Relaxed structures from a DFT study of Ag on Zn's site in ZnO (P63mc)

They can include metastable forms and reference structures, such as a clean host or a free molecule. Learned potentials proposed many of the starting structures, and made any amorphous part.

A periodic cell (AgO70Zn69, charge -1), relaxed in HSE06:
140
Lattice="0 11.2078 -5.2115 8.0885 -8.4059 -5.2115 -8.0885 -8.4059 -5.2115" pbc="T T T"
O -0.23 -3.594 -13.756
O -0.027 -9.387 -13.661
Zn -0.01 -7.499 -13.031
Zn -1.634 -4.667 -13.029
Ag 1.614 -4.681 -12.951
Zn -3.234 -1.869 -13.044
Zn -0.013 -1.842 -13.025
Zn 3.247 -1.843 -13.025
O 0.006 -13.055 -11.081
O -1.622 -10.282 -11.051
O 1.618 -10.271 -11.052
O -3.233 -7.469 -11.052
O -3.239 -1.866 -11.059
O -4.835 0.926 -11.088
O -0.005 -7.488 -11.047
O 3.24 -7.488 -11.047
O -1.628 -4.669 -11.046
O -0.008 -1.856 -11.039
O 3.244 -1.856 -11.04
O -1.62 0.942 -11.04
O 1.618 0.934 -11.044
O 4.855 0.942 -11.04
O 1.618 -4.672 -10.666
Zn -6.471 1.858 -10.454
Zn -0.002 -14.936 -10.445
Zn -1.606 -12.151 -10.406
Zn 1.618 -12.143 -10.422
Zn -0.004 -9.352 -10.422
Zn 1.618 -6.574 -10.394
Zn -1.608 -6.534 -10.429
Zn -3.243 -3.732 -10.435
Zn -0.028 -3.72 -10.392
Zn 3.263 -3.72 -10.393
Zn -4.855 -0.923 -10.422
Zn -1.629 -0.928 -10.425
Zn 1.618 -0.941 -10.424
Zn 4.865 -0.928 -10.425
Zn -3.249 1.875 -10.423
Zn 0 1.866 -10.417
Zn 3.235 1.866 -10.416
Zn 6.484 1.875 -10.424
O -6.471 1.59 -8.553
O -3.241 -9.326 -8.459
O -4.858 -6.533 -8.458
O -3.233 -3.75 -8.458
O 6.468 -3.75 -8.458
O -6.471 -3.728 -8.462
O 1.617 4.675 -8.46
O -4.626 4.81 -8.544
O -1.643 -12.095 -8.436
O 1.618 -12.124 -8.442
O -0.004 -9.34 -8.441
O 3.239 -9.34 -8.441
O 1.618 -6.58 -8.394
O -1.616 -6.541 -8.449
O 4.851 -6.541 -8.449
O -0.037 -3.719 -8.392
O 3.272 -3.719 -8.392
O -4.827 -0.981 -8.45
O -1.618 -0.93 -8.443
O 1.618 -0.937 -8.441
O 4.853 -0.93 -8.443
O -3.23 1.864 -8.445
O 0.005 1.861 -8.438
O 3.23 1.861 -8.438
O 6.465 1.864 -8.445
O -1.575 4.668 -8.437
O 4.809 4.668 -8.437
Zn 1.618 -4.672 -7.897
Zn -4.849 -10.281 -7.844
Zn 1.618 -10.265 -7.814
Zn -1.631 -10.249 -7.806
Zn 4.866 -10.249 -7.807
Zn -3.24 -7.465 -7.833
Zn -0.011 -7.478 -7.8
Zn 3.246 -7.478 -7.8
Zn -4.86 -4.661 -7.835
Zn -1.631 -4.682 -7.802
Zn 4.866 -4.682 -7.801
Zn -6.471 -1.857 -7.825
Zn -3.22 -1.892 -7.817
Zn -0.003 -1.859 -7.808
Zn 3.238 -1.859 -7.808
Zn 6.456 -1.892 -7.817
Zn -4.843 0.907 -7.82
Zn -1.621 0.935 -7.82
Zn 1.618 0.926 -7.817
Zn 4.856 0.936 -7.82
Zn -3.22 3.738 -7.818
Zn 0.019 3.732 -7.821
Zn 3.216 3.732 -7.821
Zn -1.619 6.537 -7.832
Zn 1.618 6.543 -7.832
O -6.471 -7.472 -5.859
O -3.228 -7.481 -5.868
O 6.462 -7.481 -5.868
O 1.618 -4.671 -5.876
O -4.859 -4.649 -5.869
O 1.618 6.547 -5.853
O -0.018 9.332 -5.877
O -0.007 -7.476 -5.823
O 3.242 -7.476 -5.823
O -1.631 -4.68 -5.825
O 4.866 -4.68 -5.825
O -3.231 -1.877 -5.84
O -0.001 -1.863 -5.83
O 3.236 -1.863 -5.83
O -1.62 0.937 -5.841
O 1.618 0.932 -5.84
O -3.225 3.737 -5.835
O 0.008 3.735 -5.842
O 3.227 3.735 -5.842
O -1.614 6.539 -5.848
Zn -4.851 -6.53 -5.233
Zn -1.633 -6.548 -5.195
Zn 1.618 -6.528 -5.234
Zn 4.868 -6.548 -5.195
Zn -3.247 -3.745 -5.195
Zn 0.003 -3.747 -5.24
Zn 3.232 -3.747 -5.24
Zn -4.849 -0.946 -5.21
Zn -1.624 -0.933 -5.219
Zn 1.618 -0.935 -5.212
Zn 4.859 -0.933 -5.219
Zn -3.245 1.872 -5.217
Zn -0.001 1.869 -5.221
Zn 3.236 1.869 -5.221
Zn -1.611 4.674 -5.223
Zn 1.618 4.685 -5.222
Zn 0.001 7.482 -5.211
O 0.003 -3.739 -3.257
O 3.232 -3.739 -3.257
O -3.21 -3.689 -3.225
O -1.613 -0.921 -3.247
O 1.618 -0.933 -3.24
O 0.004 1.873 -3.246
Zn -0.005 -1.875 -2.633
Zn -1.613 0.941 -2.622
Zn 1.617 0.934 -2.617
Zn 0.007 3.745 -2.624

A periodic cell (AgO70Zn69, net moment 1 μB), relaxed in HSE06:
140
Lattice="0 11.2078 -5.2115 8.0885 -8.4059 -5.2115 -8.0885 -8.4059 -5.2115" pbc="T T T"
O -0.026 -9.393 -13.664
O -0.196 -3.625 -13.715
Ag 1.641 -4.675 -13.051
Zn -0.045 -7.527 -13.03
Zn -1.668 -4.675 -13.036
Zn -3.238 -1.867 -13.04
Zn -0.023 -1.823 -13.037
Zn 3.26 -1.797 -13.022
O -0.001 -13.056 -11.067
O -1.628 -10.274 -11.052
O 1.617 -10.268 -11.055
O 3.245 -7.482 -11.054
O -1.619 -4.676 -11.054
O -3.23 -1.873 -11.058
O 0.001 -1.859 -11.053
O -4.843 0.927 -11.062
O 1.616 0.937 -11.053
O -3.243 -7.471 -11.049
O -0.009 -7.48 -11.049
O 1.639 -4.67 -10.967
O 3.239 -1.853 -11.044
O -1.618 0.942 -11.046
O 4.849 0.942 -11.049
Zn -0.029 -14.926 -10.443
Zn -1.621 -12.142 -10.419
Zn 1.617 -12.138 -10.428
Zn -0.007 -9.353 -10.426
Zn 1.62 -6.593 -10.423
Zn -1.624 -6.542 -10.426
Zn -3.24 -3.738 -10.431
Zn -0.034 -3.713 -10.427
Zn 3.291 -3.705 -10.413
Zn -4.849 -0.939 -10.429
Zn -1.623 -0.927 -10.429
Zn 1.616 -0.926 -10.423
Zn 4.864 -0.921 -10.422
Zn -6.476 1.835 -10.438
Zn -3.24 1.871 -10.423
Zn 0.001 1.872 -10.423
Zn 3.231 1.872 -10.423
Zn 6.471 1.872 -10.424
O 1.618 -6.538 -8.454
O 4.848 -6.54 -8.453
O -3.224 -3.752 -8.454
O 6.461 -3.752 -8.452
O -6.468 -3.738 -8.451
O 0.003 -3.738 -8.456
O -4.832 -0.982 -8.454
O -6.486 1.636 -8.49
O -4.664 4.793 -8.472
O -1.647 -12.098 -8.446
O 1.616 -12.127 -8.447
O -3.244 -9.324 -8.449
O -0.002 -9.333 -8.447
O 3.235 -9.335 -8.449
O -4.861 -6.537 -8.433
O -1.616 -6.54 -8.448
O 3.239 -3.734 -8.444
O -1.61 -0.938 -8.449
O 1.617 -0.937 -8.445
O 4.845 -0.937 -8.444
O -3.232 1.864 -8.442
O 0.003 1.864 -8.445
O 3.225 1.863 -8.445
O 6.455 1.86 -8.444
O -1.572 4.676 -8.449
O 1.617 4.674 -8.449
O 4.804 4.673 -8.448
Zn -4.851 -10.274 -7.826
Zn 1.615 -10.261 -7.82
Zn -1.629 -10.247 -7.814
Zn 4.864 -10.243 -7.815
Zn -3.237 -7.464 -7.819
Zn -0.001 -7.47 -7.819
Zn 3.236 -7.471 -7.819
Zn -4.852 -4.664 -7.825
Zn -1.612 -4.677 -7.819
Zn 1.62 -4.671 -7.825
Zn 4.852 -4.68 -7.814
Zn -6.472 -1.868 -7.826
Zn -3.217 -1.89 -7.823
Zn 0.004 -1.87 -7.818
Zn 3.23 -1.866 -7.812
Zn 6.449 -1.893 -7.816
Zn -4.828 0.885 -7.823
Zn -1.612 0.928 -7.821
Zn 1.614 0.927 -7.813
Zn 4.839 0.929 -7.817
Zn -3.177 3.73 -7.815
Zn 0.019 3.729 -7.813
Zn 3.215 3.728 -7.813
Zn -1.614 6.542 -7.826
Zn 1.618 6.54 -7.822
O 6.455 -7.478 -5.857
O -0.017 9.331 -5.855
O -6.469 -7.472 -5.793
O -3.227 -7.472 -5.843
O 0.004 -7.471 -5.845
O 3.229 -7.472 -5.845
O -4.851 -4.654 -5.848
O -1.614 -4.671 -5.843
O 1.619 -4.671 -5.849
O 4.852 -4.673 -5.839
O -3.227 -1.869 -5.846
O 0.005 -1.87 -5.842
O 3.231 -1.869 -5.836
O -1.611 0.935 -5.842
O 1.617 0.93 -5.836
O -3.223 3.731 -5.838
O 0.008 3.73 -5.835
O 3.233 3.729 -5.834
O -1.623 6.534 -5.846
O 1.618 6.539 -5.844
Zn -4.832 -6.518 -5.218
Zn -1.611 -6.538 -5.211
Zn 1.618 -6.536 -5.214
Zn 4.847 -6.541 -5.21
Zn -3.229 -3.734 -5.211
Zn 0.003 -3.738 -5.216
Zn 3.235 -3.739 -5.214
Zn -4.846 -0.948 -5.216
Zn -1.613 -0.934 -5.221
Zn 1.617 -0.934 -5.203
Zn 4.848 -0.933 -5.213
Zn -3.231 1.863 -5.217
Zn 0.005 1.864 -5.204
Zn 3.229 1.865 -5.201
Zn -1.604 4.671 -5.216
Zn 1.621 4.674 -5.213
Zn -0.003 7.468 -5.215
O -3.204 -3.691 -3.237
O 0.006 -3.733 -3.241
O 3.23 -3.732 -3.239
O -1.61 -0.92 -3.246
O 1.617 -0.925 -3.223
O 0.008 1.868 -3.224
Zn -0.004 -1.868 -2.617
Zn -1.619 0.94 -2.618
Zn 1.618 0.935 -2.577
Zn 0.002 3.743 -2.617

A periodic cell (AgO70Zn69, charge +1, net moment 2 μB), relaxed in HSE06:
140
Lattice="0 11.2078 -5.2115 8.0885 -8.4059 -5.2115 -8.0885 -8.4059 -5.2115" pbc="T T T"
O -0.003 -9.368 -13.669
O -0.159 -3.564 -13.69
Ag 1.488 -4.737 -13.16
Zn -0.019 -7.528 -13.029
Zn -1.682 -4.656 -13.029
Zn -3.246 -1.856 -13.038
Zn 3.218 -1.814 -13.018
Zn -0.041 -1.739 -13.01
O -0.011 -13.045 -11.07
O -1.622 -10.259 -11.063
O 1.621 -10.265 -11.059
O -3.233 -7.46 -11.054
O 0.004 -7.471 -11.062
O -1.615 -4.669 -11.06
O -3.222 -1.877 -11.059
O 3.228 -1.869 -11.057
O -4.83 0.915 -11.065
O -1.608 0.941 -11.052
O 1.623 0.936 -11.054
O 4.854 0.932 -11.051
O 3.256 -7.488 -11.045
O 1.607 -4.68 -11.037
O 0.003 -1.847 -11.045
Zn -0.049 -14.901 -10.471
Zn -6.457 1.811 -10.473
Zn -1.635 -12.123 -10.432
Zn 1.608 -12.129 -10.435
Zn -0.003 -9.347 -10.428
Zn 1.632 -6.602 -10.421
Zn -1.615 -6.538 -10.426
Zn -3.244 -3.739 -10.426
Zn -0.048 -3.695 -10.419
Zn 3.269 -3.717 -10.423
Zn -4.846 -0.956 -10.435
Zn -1.628 -0.92 -10.417
Zn 1.62 -0.918 -10.408
Zn 4.854 -0.93 -10.423
Zn -3.228 1.86 -10.429
Zn 0.009 1.871 -10.421
Zn 3.238 1.872 -10.423
Zn 6.469 1.867 -10.429
O -1.662 -12.083 -8.457
O 1.612 -12.122 -8.452
O -3.247 -9.318 -8.454
O 0.003 -9.328 -8.453
O 1.623 -6.532 -8.463
O -6.474 -3.745 -8.452
O 0.009 -3.738 -8.461
O 3.229 -3.733 -8.464
O 6.456 -3.74 -8.457
O -4.823 -0.999 -8.457
O -6.392 1.662 -8.471
O -4.807 4.691 -8.464
O 4.817 4.681 -8.453
O 3.242 -9.34 -8.445
O -4.867 -6.542 -8.421
O -1.611 -6.541 -8.45
O 4.85 -6.537 -8.443
O -3.224 -3.763 -8.449
O -1.605 -0.944 -8.441
O 1.625 -0.931 -8.438
O 4.853 -0.926 -8.448
O -3.212 1.849 -8.447
O 0.014 1.866 -8.444
O 3.245 1.87 -8.446
O 6.5 1.885 -8.442
O -1.629 4.662 -8.449
O 1.603 4.67 -8.446
Zn -4.847 -10.277 -7.836
Zn 4.855 -10.276 -7.817
Zn -1.63 -10.229 -7.818
Zn 1.619 -10.249 -7.816
Zn -3.233 -7.462 -7.825
Zn 0.005 -7.467 -7.819
Zn 3.238 -7.474 -7.818
Zn -4.857 -4.665 -7.827
Zn -1.606 -4.68 -7.817
Zn 1.621 -4.67 -7.813
Zn 4.847 -4.672 -7.819
Zn -6.464 -1.88 -7.827
Zn -3.205 -1.906 -7.816
Zn 0.015 -1.869 -7.811
Zn 3.24 -1.863 -7.813
Zn 6.46 -1.879 -7.825
Zn -4.754 0.834 -7.798
Zn -1.584 0.919 -7.812
Zn 1.632 0.936 -7.807
Zn 4.861 0.942 -7.82
Zn -3.194 3.692 -7.808
Zn 0 3.73 -7.816
Zn 3.213 3.734 -7.814
Zn -1.621 6.532 -7.821
Zn 1.612 6.536 -7.822
O -6.498 -7.485 -5.78
O -3.239 -7.475 -5.835
O 0.001 -7.472 -5.844
O 3.226 -7.473 -5.846
O 6.453 -7.474 -5.84
O -4.861 -4.669 -5.836
O -1.615 -4.676 -5.841
O 1.616 -4.672 -5.846
O 4.846 -4.666 -5.846
O -3.225 -1.88 -5.838
O 0.007 -1.874 -5.836
O 3.234 -1.867 -5.839
O -1.609 0.929 -5.835
O 1.622 0.932 -5.828
O -3.244 3.725 -5.847
O -0.006 3.728 -5.838
O 3.232 3.729 -5.836
O -1.63 6.529 -5.846
O 1.617 6.532 -5.844
O -0.007 9.327 -5.839
Zn -4.854 -6.536 -5.281
Zn -1.612 -6.542 -5.219
Zn 1.615 -6.538 -5.21
Zn 4.834 -6.531 -5.22
Zn -3.23 -3.744 -5.218
Zn 0.001 -3.74 -5.211
Zn 3.23 -3.734 -5.215
Zn -4.842 -0.958 -5.207
Zn -1.611 -0.941 -5.213
Zn 1.619 -0.935 -5.202
Zn 4.85 -0.924 -5.221
Zn -3.22 1.858 -5.202
Zn 0.007 1.863 -5.201
Zn 3.235 1.865 -5.198
Zn -1.618 4.665 -5.218
Zn 1.614 4.665 -5.219
Zn -0.006 7.452 -5.225
O -3.246 -3.748 -3.236
O -0.01 -3.743 -3.234
O 3.221 -3.735 -3.24
O -1.621 -0.94 -3.233
O 1.612 -0.933 -3.216
O -0.004 1.863 -3.215
Zn -0.007 -1.878 -2.613
Zn -1.627 0.926 -2.612
Zn 1.606 0.928 -2.59
Zn -0.009 3.744 -2.626

A periodic cell (AgO70Zn69, net moment 1 μB), relaxed in HSE06:
140
Lattice="0 11.2078 -5.2115 8.0885 -8.4059 -5.2115 -8.0885 -8.4059 -5.2115" pbc="T T T"
O -0.008 -9.381 -13.669
O -0.191 -3.531 -13.692
Ag 1.374 -4.81 -13.181
Zn -0.008 -7.534 -13.022
Zn -1.675 -4.647 -13.023
Zn -3.241 -1.853 -13.038
Zn 3.228 -1.876 -13.042
Zn -0.025 -1.731 -12.997
O -0.005 -13.042 -11.074
O -1.62 -10.265 -11.063
O 1.623 -10.266 -11.055
O -3.231 -7.461 -11.059
O 0 -7.485 -11.053
O -1.627 -4.666 -11.055
O -3.226 -1.87 -11.059
O 3.229 -1.87 -11.057
O -4.825 0.919 -11.072
O 3.255 -7.489 -11.031
O 1.57 -4.698 -10.987
O -0.003 -1.844 -11.031
O -1.61 0.943 -11.047
O 1.626 0.94 -11.045
O 4.862 0.937 -11.04
Zn -0.026 -14.899 -10.456
Zn 3.213 -3.747 -10.462
Zn -6.447 1.824 -10.456
Zn -1.628 -12.128 -10.426
Zn 1.618 -12.135 -10.427
Zn 0 -9.352 -10.421
Zn 1.625 -6.571 -10.417
Zn -1.609 -6.534 -10.432
Zn -3.245 -3.733 -10.426
Zn -0.026 -3.715 -10.415
Zn -4.846 -0.944 -10.426
Zn -1.628 -0.919 -10.41
Zn 1.627 -0.927 -10.416
Zn 4.849 -0.939 -10.434
Zn -3.23 1.873 -10.421
Zn 0.008 1.872 -10.419
Zn 3.243 1.873 -10.421
Zn 6.482 1.872 -10.425
O -1.659 -12.077 -8.453
O -3.245 -9.319 -8.464
O -1.611 -6.539 -8.455
O -3.226 -3.759 -8.452
O -6.474 -3.738 -8.458
O 3.229 -3.734 -8.469
O 6.457 -3.744 -8.462
O -4.816 -1 -8.452
O 4.855 -0.926 -8.451
O -6.387 1.603 -8.478
O -4.772 4.72 -8.508
O 4.812 4.685 -8.452
O 1.622 -12.112 -8.448
O 0.004 -9.332 -8.444
O 3.247 -9.334 -8.436
O -4.865 -6.539 -8.44
O 1.622 -6.544 -8.439
O 4.856 -6.536 -8.441
O -0.007 -3.729 -8.436
O -1.608 -0.934 -8.433
O 1.625 -0.93 -8.439
O -3.204 1.858 -8.444
O 0.021 1.866 -8.441
O 3.249 1.871 -8.443
O 6.505 1.886 -8.439
O -1.608 4.663 -8.444
O 1.608 4.673 -8.449
Zn -4.844 -10.274 -7.838
Zn 1.628 -10.252 -7.811
Zn 4.861 -10.272 -7.809
Zn -1.632 -10.226 -7.812
Zn -3.235 -7.459 -7.831
Zn 0.002 -7.467 -7.814
Zn 3.241 -7.469 -7.815
Zn -4.858 -4.665 -7.831
Zn -1.612 -4.68 -7.812
Zn 1.616 -4.669 -7.835
Zn 4.841 -4.667 -7.829
Zn -6.461 -1.874 -7.823
Zn -3.202 -1.905 -7.807
Zn 0.012 -1.864 -7.81
Zn 3.241 -1.871 -7.828
Zn 6.458 -1.885 -7.828
Zn -4.744 0.845 -7.785
Zn -1.588 0.934 -7.808
Zn 1.635 0.934 -7.812
Zn 4.87 0.941 -7.827
Zn -3.25 3.736 -7.833
Zn -0.001 3.734 -7.816
Zn 3.214 3.737 -7.817
Zn -1.626 6.531 -7.83
Zn 1.614 6.541 -7.826
O -3.23 -7.479 -5.86
O -4.859 -4.656 -5.859
O 1.616 -4.669 -5.852
O -6.491 -7.483 -5.798
O -0.001 -7.472 -5.838
O 3.233 -7.47 -5.838
O 6.464 -7.468 -5.838
O -1.62 -4.677 -5.835
O 4.851 -4.664 -5.849
O -3.223 -1.877 -5.832
O 0.006 -1.868 -5.831
O 3.236 -1.866 -5.847
O -1.608 0.933 -5.83
O 1.623 0.934 -5.833
O -3.249 3.728 -5.849
O -0.004 3.732 -5.836
O 3.229 3.735 -5.839
O -1.624 6.533 -5.849
O 1.621 6.54 -5.847
O 0.001 9.332 -5.842
Zn -4.839 -6.526 -5.232
Zn -1.622 -6.545 -5.207
Zn 1.614 -6.534 -5.217
Zn 4.844 -6.529 -5.217
Zn -3.239 -3.747 -5.203
Zn -0.001 -3.74 -5.217
Zn 3.231 -3.735 -5.224
Zn -4.842 -0.953 -5.2
Zn -1.613 -0.936 -5.206
Zn 1.623 -0.933 -5.207
Zn 4.853 -0.925 -5.229
Zn -3.225 1.871 -5.207
Zn 0.009 1.868 -5.202
Zn 3.238 1.869 -5.21
Zn -1.632 4.665 -5.23
Zn 1.611 4.673 -5.221
Zn -0.005 7.459 -5.223
O -3.233 -3.722 -3.229
O -0.005 -3.737 -3.238
O 3.225 -3.733 -3.247
O -1.613 -0.929 -3.228
O 1.617 -0.93 -3.224
O 0.004 1.868 -3.22
Zn -0.001 -1.874 -2.613
Zn -1.619 0.936 -2.607
Zn 1.614 0.932 -2.587
Zn -0.006 3.748 -2.627

A periodic cell (AgO70Zn69, net moment 1 μB), relaxed in HSE06:
140
Lattice="0 11.2078 -5.2115 8.0885 -8.4059 -5.2115 -8.0885 -8.4059 -5.2115" pbc="T T T"
O 0.004 -9.337 -13.665
O -0.196 -3.635 -13.728
Zn -0.013 -7.482 -13.03
Zn -1.669 -4.663 -13.021
Ag 1.625 -4.683 -13.024
Zn -3.24 -1.865 -13.041
Zn 3.243 -1.869 -13.034
Zn -0.031 -1.839 -13.024
O -0.001 -13.056 -11.076
O -1.613 -10.269 -11.061
O 1.619 -10.273 -11.053
O -3.228 -7.467 -11.054
O 0.01 -7.472 -11.06
O 3.235 -7.478 -11.051
O -3.236 -1.868 -11.057
O 3.238 -1.882 -11.058
O -4.839 0.931 -11.071
O 1.622 0.921 -11.051
O -1.63 -4.669 -11.045
O -0.007 -1.866 -11.045
O -1.613 0.936 -11.048
O 4.854 0.928 -11.048
O 1.6 -4.67 -10.793
Zn -0.028 -14.926 -10.451
Zn -6.465 1.869 -10.504
Zn -1.615 -12.136 -10.421
Zn 1.613 -12.143 -10.427
Zn 0.001 -9.342 -10.425
Zn 1.622 -6.563 -10.375
Zn -1.607 -6.535 -10.427
Zn -3.247 -3.734 -10.43
Zn -0.037 -3.721 -10.378
Zn 3.251 -3.736 -10.38
Zn -4.853 -0.934 -10.436
Zn -1.624 -0.931 -10.425
Zn 1.619 -0.948 -10.425
Zn 4.852 -0.94 -10.428
Zn -3.231 1.87 -10.432
Zn 0.009 1.859 -10.42
Zn 3.235 1.86 -10.42
Zn 6.469 1.872 -10.429
O -3.236 -9.33 -8.457
O -1.608 -6.54 -8.45
O -6.475 -3.728 -8.459
O -3.237 -3.742 -8.451
O 6.469 -3.733 -8.454
O -4.844 -0.952 -8.454
O -6.43 1.755 -8.52
O -3.218 1.858 -8.45
O -4.701 4.701 -8.534
O 1.613 4.674 -8.453
O 1.618 -12.155 -8.444
O -1.642 -12.105 -8.447
O 0.005 -9.343 -8.447
O 3.237 -9.349 -8.443
O 1.622 -6.565 -8.398
O -4.855 -6.533 -8.449
O 4.848 -6.538 -8.447
O -0.023 -3.726 -8.395
O 3.256 -3.727 -8.401
O -1.617 -0.936 -8.444
O 1.622 -0.94 -8.445
O 4.857 -0.931 -8.449
O 0.011 1.86 -8.441
O 3.237 1.86 -8.441
O 6.478 1.872 -8.446
O -1.587 4.669 -8.445
O 4.805 4.674 -8.444
Zn -4.845 -10.276 -7.841
Zn -1.623 -10.253 -7.814
Zn 1.619 -10.282 -7.818
Zn 4.855 -10.275 -7.814
Zn -3.231 -7.467 -7.84
Zn -0.004 -7.482 -7.801
Zn 3.246 -7.484 -7.8
Zn -4.86 -4.661 -7.836
Zn -1.629 -4.679 -7.805
Zn 1.616 -4.672 -7.846
Zn 4.865 -4.676 -7.804
Zn -6.469 -1.868 -7.82
Zn -3.226 -1.882 -7.821
Zn 0.003 -1.86 -7.804
Zn 3.241 -1.861 -7.805
Zn 6.471 -1.87 -7.825
Zn -4.799 0.897 -7.808
Zn -1.602 0.926 -7.818
Zn 1.625 0.923 -7.816
Zn 4.858 0.934 -7.821
Zn -3.18 3.717 -7.811
Zn 0.016 3.729 -7.822
Zn 3.212 3.729 -7.819
Zn -1.614 6.536 -7.827
Zn 1.617 6.54 -7.831
O -6.48 -7.46 -5.85
O -3.221 -7.481 -5.867
O 6.455 -7.482 -5.864
O -4.857 -4.656 -5.859
O -0.006 9.339 -5.852
O 0 -7.482 -5.827
O 3.238 -7.482 -5.827
O -1.626 -4.677 -5.828
O 1.618 -4.672 -5.849
O 4.861 -4.674 -5.829
O -3.236 -1.87 -5.843
O 0.001 -1.863 -5.826
O 3.238 -1.863 -5.829
O -1.621 0.934 -5.84
O 1.619 0.932 -5.837
O -3.235 3.734 -5.838
O -0.001 3.734 -5.843
O 3.226 3.734 -5.84
O -1.617 6.537 -5.845
O 1.616 6.543 -5.849
Zn -4.839 -6.533 -5.28
Zn -1.617 -6.545 -5.21
Zn 1.62 -6.536 -5.223
Zn 4.854 -6.542 -5.205
Zn -3.24 -3.737 -5.212
Zn 0.002 -3.742 -5.227
Zn 3.234 -3.741 -5.227
Zn -4.851 -0.942 -5.208
Zn -1.622 -0.935 -5.216
Zn 1.619 -0.934 -5.206
Zn 4.86 -0.931 -5.221
Zn -3.239 1.868 -5.209
Zn 0 1.867 -5.221
Zn 3.239 1.867 -5.219
Zn -1.616 4.671 -5.219
Zn 1.613 4.676 -5.224
Zn -0.001 7.473 -5.224
O -3.233 -3.734 -3.233
O -0.001 -3.735 -3.243
O 3.229 -3.733 -3.245
O -1.623 -0.936 -3.24
O 1.616 -0.93 -3.226
O -0.006 1.872 -3.243
Zn -0.007 -1.871 -2.624
Zn -1.622 0.932 -2.622
Zn 1.612 0.943 -2.624
Zn -0.001 3.743 -2.624
